Relaxed point defects in YGaO3 (P63cm)

Each is one defect in a periodic cell, named by the atoms that it adds and removes. Nearby atoms may have rearranged, and its site needn't be the most stable one. Unless it was free, the lattice is the bulk crystal's, which may come from another functional.

One O vacancy (Ga18O53Y18), relaxed in HSE06:
89
Lattice="-9.0756 -5.2398 0 9.0756 -5.2398 0 0 0 11.5957" pbc="T T T"
Y -3.029 -5.233 0.006
Y 3.024 -5.231 0.007
Y 0.002 -10.475 0.055
Y -0.024 -6.985 0.177
Y -6.05 -6.985 0.416
Y -3.011 -1.75 0.405
Y -6.043 -3.497 0.493
Y 6.029 -3.502 0.49
Y 0.012 -3.489 0.568
O -0.976 -1.588 1.249
O -3.974 -6.842 1.282
O -1.11 -5.302 1.32
O 4.895 -5.29 1.266
O -7.172 -5.233 1.296
O -3.918 -3.606 1.258
O 2.164 -3.639 1.293
O -0.908 -8.757 1.359
O 1.898 -6.864 1.388
O -5.93 -3.463 2.941
O 5.889 -3.499 2.95
O 0.114 -3.318 2.918
O -3 -1.749 2.972
O 3.012 -1.747 2.975
Ga -1.307 -8.231 3.162
Ga -4.143 -6.99 3.177
Ga 2.358 -6.987 3.167
Ga -1.305 -5.729 3.155
Ga -7.087 -5.311 3.182
Ga 5.101 -5.274 3.179
Ga -3.98 -3.461 3.169
Ga 1.981 -3.425 3.165
Ga -0.936 -1.753 3.173
O 3.145 -5.272 3.424
O -3.187 -5.237 3.421
O 0.132 -0.207 3.455
O 1.861 -7.115 4.935
O -1.088 -8.634 4.994
O -0.886 -5.255 4.961
O -6.843 -5.212 5.047
O 1.979 -3.387 5.039
O -4.107 -7.128 5.06
O 5.221 -5.251 5.074
O -4.106 -3.332 5.066
O -1.124 -1.897 5.075
Y 0.004 -0.014 5.728
Y -3.049 -5.225 5.798
Y 3.039 -5.235 5.794
Y -0.022 -6.988 6.241
Y -0.01 -3.498 6.192
Y -6.05 -3.497 6.258
Y 6.05 -3.509 6.263
Y -3.014 -1.746 6.286
Y 3.026 -1.746 6.272
O 0.917 -8.841 7.068
O -2.082 -6.849 7.075
O 3.934 -6.849 7.091
O 1.145 -5.272 7.064
O -4.893 -5.235 7.096
O 7.236 -5.233 7.101
O -2.083 -3.647 7.1
O 3.947 -3.633 7.088
O 0.936 -1.62 7.072
O -6.058 -3.501 8.746
O 0.019 -3.491 8.734
O 6.037 -3.486 8.74
O -6.048 -6.986 8.786
O 6.042 -6.988 8.803
Ga 1.016 -8.76 8.949
Ga -2.054 -6.989 8.948
O -0.013 -6.986 8.866
Ga 1.011 -5.208 8.948
Ga 4.017 -6.992 8.97
Ga -5.05 -5.233 8.974
Ga 7.071 -5.228 8.97
Ga -1.991 -3.501 8.973
Ga 4.036 -3.493 8.967
Ga 1.001 -1.755 8.969
O -9.059 -5.241 9.228
O -3.035 -5.246 9.215
O 3.018 -5.234 9.212
O 1.124 -8.635 10.827
O -2.018 -7.136 10.819
O 4.052 -7.122 10.845
O -5.191 -5.214 10.843
O 0.878 -5.184 10.828
O 6.929 -5.19 10.836
O -1.901 -3.4 10.838
O 4.114 -3.385 10.838
O 1.07 -1.874 10.855
